Relaxed surfaces of CoTi2O5 (Cmcm)

Miller indices refer to the conventional cell with roughly a = 3.7 Å, b = 9.7 Å, c = 10.1 Å. A slab's termination, or an adsorbate's site, needn't be the most stable one. Unless it was free, the lattice is the bulk crystal's, which may come from another functional.

A (023) slab (16 Co, 80 O and 32 Ti atoms), relaxed in PBEsol:
128
Lattice="7.4436 0 0 1.8643 17.5373 0 0 0 25.299" pbc="T T F"
O 1.862 6.568 7.366
O 5.583 6.568 7.366
O 3.722 0.931 7.876
O 7.443 0.931 7.876
O 1.862 3.539 7.921
O 5.583 3.539 7.921
O 3.723 8.745 8.131
O 7.445 8.745 8.131
Co 3.723 2.818 8.192
Co 7.445 2.818 8.192
O 1.864 14.66 8.232
O 5.586 14.66 8.232
Ti 1.862 8.108 8.372
Ti 5.584 8.108 8.372
Ti 1.861 5.253 8.633
Ti 5.583 5.253 8.633
O 3.725 16.389 8.56
O 7.447 16.389 8.56
Ti 1.865 16.919 8.591
Ti 5.586 16.919 8.591
Ti 3.725 14.309 8.732
Ti 7.447 14.309 8.732
O 3.722 5.043 9.129
O 7.444 5.043 9.129
Co 3.723 10.506 9.065
Co 7.445 10.506 9.065
O 3.725 12.517 9.117
O 7.446 12.517 9.117
O 1.862 10.01 9.411
O 5.584 10.01 9.411
O 1.863 7.074 9.791
O 5.584 7.074 9.791
O 3.722 2.592 10.111
O 7.443 2.592 10.111
O 3.724 14.598 10.544
O 7.446 14.598 10.544
O 1.864 17.202 10.474
O 5.585 17.202 10.474
O 1.861 4.688 10.818
O 5.583 4.688 10.818
Co 3.724 16.524 10.911
Co 7.446 16.524 10.911
Ti 3.722 4.335 11.048
Ti 7.444 4.335 11.048
O 3.724 10.764 11.205
O 7.446 10.764 11.205
Ti 3.724 12.809 11.165
Ti 7.446 12.809 11.165
Ti 1.863 10.266 11.341
Ti 5.585 10.266 11.341
O 1.863 12.454 11.344
O 5.585 12.454 11.344
Ti 3.721 1.484 11.53
Ti 7.443 1.484 11.53
Co 1.861 6.676 11.667
Co 5.583 6.676 11.667
O 1.86 1.015 11.764
O 5.582 1.015 11.764
O 1.865 8.591 11.985
O 5.586 8.591 11.985
O 3.721 5.999 12.223
O 7.443 5.999 12.223
O 3.722 3.133 12.492
O 7.444 3.133 12.492
O 3.724 16.131 12.807
O 7.446 16.131 12.807
O 3.725 13.265 13.076
O 7.446 13.265 13.076
O 1.859 10.674 13.314
O 5.581 10.674 13.314
O 3.721 0.712 13.535
O 7.443 0.712 13.535
Co 1.863 12.588 13.632
Co 5.585 12.588 13.632
Ti 1.86 0.243 13.769
Ti 5.582 0.243 13.769
O 1.861 6.81 13.954
O 5.583 6.81 13.954
Ti 1.861 8.999 13.958
Ti 5.582 8.999 13.958
Ti 3.722 6.456 14.134
Ti 7.443 6.456 14.134
O 3.722 8.5 14.094
O 7.444 8.5 14.094
Ti 3.723 14.929 14.251
Ti 7.445 14.929 14.251
Co 3.722 2.74 14.388
Co 7.444 2.74 14.388
O 1.863 14.576 14.481
O 5.585 14.576 14.481
O 1.861 2.063 14.825
O 5.582 2.063 14.825
O 3.721 4.667 14.755
O 7.443 4.667 14.755
O 3.724 16.672 15.188
O 7.446 16.672 15.188
O 1.861 12.191 15.507
O 5.583 12.191 15.507
O 1.862 9.255 15.888
O 5.584 9.255 15.888
O 3.721 6.747 16.182
O 7.443 6.747 16.182
Co 3.723 8.759 16.234
Co 7.444 8.759 16.234
O 3.724 14.221 16.17
O 7.445 14.221 16.17
Ti 3.721 4.956 16.567
Ti 7.443 4.956 16.567
Ti 1.859 2.345 16.708
Ti 5.581 2.345 16.708
O 3.721 2.875 16.739
O 7.443 2.875 16.739
Ti 1.863 14.011 16.666
Ti 5.585 14.011 16.666
Ti 1.862 11.156 16.927
Ti 5.583 11.156 16.927
O 1.86 4.604 17.067
O 5.582 4.604 17.067
Co 3.723 16.446 17.107
Co 7.445 16.446 17.107
O 3.723 10.519 17.168
O 7.445 10.519 17.168
O 1.86 0.796 17.423
O 5.582 0.796 17.423
O 1.863 15.726 17.378
O 5.584 15.726 17.378
O 1.862 12.697 17.933
O 5.584 12.697 17.933

A (110) slab (8 Co, 40 O and 16 Ti atoms), relaxed in PBEsol:
64
Lattice="5.154 0 0 0 9.9803 0 0 0 27.2975" pbc="T T F"
O 2.585 0.577 7.403
O 2.585 4.413 7.403
O 1.769 7.485 7.61
Co 1.666 2.495 7.919
O 0.289 1.124 8.068
O 0.289 3.866 8.068
Ti 1.257 5.688 8.08
Ti 1.257 9.283 8.08
O 4.648 6.108 8.569
O 4.648 8.863 8.569
Ti 3.847 0.646 8.773
Ti 3.847 4.344 8.773
Co 3.366 7.485 9.05
O 3.145 2.495 9.242
O 2.214 5.683 9.596
O 2.214 9.288 9.596
O 4.128 0.562 10.782
O 4.128 4.428 10.782
O 3.321 7.485 11.137
Co 3.052 2.495 11.247
Ti 2.563 5.675 11.534
Ti 2.563 9.295 11.534
O 1.741 1.127 11.692
O 1.741 3.863 11.692
O 0.924 6.131 12.155
O 0.924 8.84 12.155
Ti 0.097 0.666 12.302
Ti 0.097 4.325 12.302
Co 4.762 7.485 12.592
O 4.514 2.495 12.65
O 3.677 5.617 13.038
O 3.677 9.354 13.038
O 0.351 0.626 14.26
O 0.351 4.364 14.26
O 4.669 7.485 14.647
Co 4.421 2.495 14.705
Ti 3.932 5.656 14.995
Ti 3.932 9.315 14.995
O 3.105 1.141 15.142
O 3.105 3.85 15.142
O 2.288 6.117 15.606
O 2.288 8.853 15.606
Ti 1.466 0.685 15.764
Ti 1.466 4.305 15.764
Co 0.977 7.485 16.051
O 0.708 2.495 16.16
O 5.055 5.553 16.516
O 5.055 9.418 16.516
O 1.815 0.693 17.702
O 1.815 4.297 17.702
O 0.884 7.485 18.056
Co 0.663 2.495 18.248
Ti 0.182 5.636 18.525
Ti 0.182 9.334 18.525
O 4.535 1.117 18.728
O 4.535 3.873 18.728
Ti 2.772 0.698 19.218
Ti 2.772 4.293 19.218
O 3.74 6.114 19.229
O 3.74 8.856 19.229
Co 2.362 7.485 19.378
O 2.26 2.495 19.688
O 1.444 5.567 19.894
O 1.444 9.404 19.894

A (001) slab (8 Co, 40 O and 16 Ti atoms), relaxed in PBEsol with the first 32 atoms held:
64
Lattice="5.154 0 0 -2.4681 6.9421 0 0 0 33.303" pbc="T T F"
O 1.771 3.306 12.34
O -2.041 6.777 12.34
Ti 3.948 0.467 12.806
Ti 0.137 3.938 12.806
O 4.164 2.379 12.864
O 0.353 5.85 12.864
O 2.333 1.092 14.091
Ti 2.549 3.004 14.149
O -1.478 4.563 14.091
Ti -1.262 6.475 14.149
O 4.726 0.165 14.615
O 0.915 3.636 14.615
Co 3.433 0.666 15.973
O 3.32 2.705 15.973
Co -0.378 4.137 15.973
O -0.491 6.177 15.973
O 4.726 0.165 17.33
O 0.915 3.636 17.33
Ti 2.549 3.004 17.796
Ti -1.262 6.475 17.796
O 2.333 1.092 17.854
O -1.478 4.563 17.854
Ti 3.948 0.467 19.139
O 4.164 2.379 19.081
Ti 0.137 3.938 19.139
O 0.353 5.85 19.081
O 1.771 3.306 19.605
O -2.041 6.777 19.605
O 3.177 0.766 20.963
Co 3.064 2.805 20.963
O -0.634 4.237 20.963
Co -0.748 6.276 20.963
O 4.777 0.144 7.383
O 0.966 3.615 7.383
O 2.316 1.096 7.892
O -1.495 4.568 7.892
Ti 2.482 3.028 8.061
Ti -1.33 6.499 8.061
Ti 3.888 0.488 9.031
Ti 0.077 3.96 9.031
O 4.195 2.365 9.139
O 0.384 5.836 9.139
O 1.75 3.311 9.692
O -2.061 6.782 9.692
O 3.182 0.761 10.971
Co 3.093 2.791 11.025
O -0.63 4.232 10.971
Co -0.718 6.262 11.025
O 1.758 3.31 22.293
O -2.053 6.781 22.293
Ti 3.966 0.458 22.755
Ti 0.155 3.929 22.755
O 4.184 2.369 22.873
O 0.373 5.84 22.873
O 2.236 1.127 23.919
O -1.575 4.598 23.919
Ti 2.559 2.996 24.175
Ti -1.252 6.467 24.175
O 4.725 0.163 24.654
O 0.914 3.634 24.654
Co 3.231 0.747 25.644
Co -0.58 4.218 25.644
O 3.463 2.652 25.844
O -0.348 6.123 25.844

A (100) slab (24 Co, 120 O and 48 Ti atoms), relaxed in PBEsol:
192
Lattice="9.9803 0 0 0 19.2272 0 0 0 24.0053" pbc="T T F"
O 6.09 0.426 7.176
O 8.88 0.426 7.176
O 1.1 9.185 7.18
O 3.89 9.185 7.18
O 6.09 10.04 7.176
O 8.88 10.04 7.176
O 1.1 18.799 7.18
O 3.89 18.799 7.18
O 2.495 2.009 7.255
O 5.609 2.842 7.344
O 9.362 2.842 7.344
O 0.618 6.77 7.344
O 4.372 6.77 7.344
O 7.485 7.602 7.256
O 2.495 11.623 7.255
O 5.609 12.456 7.344
O 9.362 12.456 7.344
O 0.618 16.383 7.344
O 4.372 16.383 7.344
O 7.485 17.215 7.256
Ti 0.676 1.364 7.474
Ti 4.314 1.364 7.474
Co 7.485 1.726 7.478
Co 2.495 7.884 7.478
Ti 5.667 8.248 7.475
Ti 9.304 8.248 7.475
Ti 0.676 10.977 7.474
Ti 4.314 10.977 7.474
Co 7.485 11.339 7.478
Co 2.495 17.498 7.478
Ti 5.667 17.861 7.475
Ti 9.304 17.861 7.475
Co 2.495 2.931 9.132
Ti 5.659 3.509 9.075
Ti 9.311 3.509 9.075
O 1.133 4.326 9.087
O 3.857 4.326 9.087
O 6.123 5.284 9.088
O 8.847 5.284 9.088
Ti 0.668 6.101 9.075
Ti 4.322 6.101 9.075
Co 7.485 6.679 9.134
Co 2.495 12.545 9.132
Ti 5.659 13.122 9.075
Ti 9.311 13.122 9.075
O 1.133 13.939 9.087
O 3.857 13.939 9.087
O 6.123 14.898 9.088
O 8.847 14.898 9.088
Ti 0.668 15.715 9.075
Ti 4.322 15.715 9.075
Co 7.485 16.293 9.134
O 0.655 1.679 9.247
O 4.335 1.679 9.247
O 5.646 7.932 9.248
O 9.325 7.932 9.248
O 0.655 11.292 9.247
O 4.335 11.292 9.247
O 5.646 17.545 9.248
O 9.325 17.545 9.248
O 7.485 2.693 9.264
O 2.495 6.916 9.264
O 7.485 12.306 9.264
O 2.495 16.53 9.264
O 5.562 3.021 11.016
O 9.409 3.021 11.016
O 0.571 6.589 11.016
O 4.419 6.589 11.016
O 5.562 12.635 11.016
O 9.409 12.635 11.016
O 0.571 16.203 11.016
O 4.419 16.203 11.016
O 6.128 0.462 11.142
O 8.843 0.462 11.142
Co 7.485 1.845 11.086
O 2.495 2.125 11.068
O 7.485 7.484 11.069
Co 2.495 7.765 11.085
O 1.137 9.148 11.139
O 3.853 9.148 11.139
O 6.128 10.075 11.142
O 8.843 10.075 11.142
Co 7.485 11.459 11.086
O 2.495 11.738 11.068
O 7.485 17.098 11.069
Co 2.495 17.378 11.085
O 1.137 18.762 11.139
O 3.853 18.762 11.139
Ti 0.68 1.286 11.182
Ti 4.31 1.286 11.182
Ti 5.67 8.324 11.182
Ti 9.301 8.324 11.182
Ti 0.68 10.899 11.182
Ti 4.31 10.899 11.182
Ti 5.67 17.938 11.182
Ti 9.301 17.938 11.182
Ti 5.67 3.517 12.824
Ti 9.301 3.517 12.824
Ti 0.68 6.092 12.823
Ti 4.311 6.092 12.823
Ti 5.67 13.131 12.824
Ti 9.301 13.131 12.824
Ti 0.68 15.706 12.823
Ti 4.311 15.706 12.823
O 7.485 2.678 12.937
Co 2.495 2.958 12.919
O 1.138 4.341 12.864
O 3.853 4.341 12.864
O 6.127 5.268 12.866
O 8.843 5.268 12.866
Co 7.485 6.652 12.921
O 2.495 6.932 12.937
O 7.485 12.292 12.937
Co 2.495 12.571 12.919
O 1.138 13.955 12.864
O 3.853 13.955 12.864
O 6.127 14.882 12.866
O 8.843 14.882 12.866
Co 7.485 16.266 12.921
O 2.495 16.546 12.937
O 0.572 1.782 12.989
O 4.419 1.782 12.989
O 5.561 7.828 12.989
O 9.409 7.828 12.989
O 0.572 11.396 12.989
O 4.419 11.396 12.989
O 5.561 17.441 12.989
O 9.409 17.441 12.989
O 2.495 2.11 14.741
O 7.485 7.5 14.741
O 2.495 11.724 14.741
O 7.485 17.114 14.741
O 5.646 3.124 14.758
O 9.325 3.124 14.758
O 0.656 6.485 14.758
O 4.335 6.485 14.758
O 5.646 12.738 14.758
O 9.325 12.738 14.758
O 0.656 16.098 14.758
O 4.335 16.098 14.758
O 6.123 0.477 14.919
O 8.847 0.477 14.919
Ti 0.669 1.294 14.93
Ti 4.321 1.294 14.93
Co 7.485 1.871 14.873
Co 2.495 7.737 14.871
Ti 5.658 8.315 14.93
Ti 9.312 8.315 14.93
O 1.133 9.132 14.917
O 3.857 9.132 14.917
O 6.123 10.091 14.919
O 8.847 10.091 14.919
Ti 0.669 10.908 14.93
Ti 4.321 10.908 14.93
Co 7.485 11.485 14.873
Co 2.495 17.351 14.871
Ti 5.658 17.929 14.93
Ti 9.312 17.929 14.93
O 1.133 18.746 14.917
O 3.857 18.746 14.917
Co 2.495 3.077 16.528
Ti 5.667 3.439 16.531
Ti 9.304 3.439 16.531
Ti 0.676 6.169 16.531
Ti 4.314 6.169 16.531
Co 7.485 6.532 16.528
Co 2.495 12.691 16.528
Ti 5.667 13.053 16.531
Ti 9.304 13.053 16.531
Ti 0.676 15.782 16.531
Ti 4.314 15.782 16.531
Co 7.485 16.146 16.528
O 0.618 1.961 16.662
O 4.372 1.961 16.662
O 2.495 6.815 16.749
O 5.608 7.647 16.662
O 9.363 7.647 16.662
O 0.618 11.574 16.662
O 4.372 11.574 16.662
O 2.495 16.428 16.749
O 5.608 17.26 16.662
O 9.363 17.26 16.662
O 7.485 2.794 16.751
O 1.1 4.377 16.829
O 3.89 4.377 16.829
O 6.09 5.231 16.826
O 8.88 5.231 16.826
O 7.485 12.407 16.751
O 1.1 13.991 16.829
O 3.89 13.991 16.829
O 6.09 14.845 16.826
O 8.88 14.845 16.826
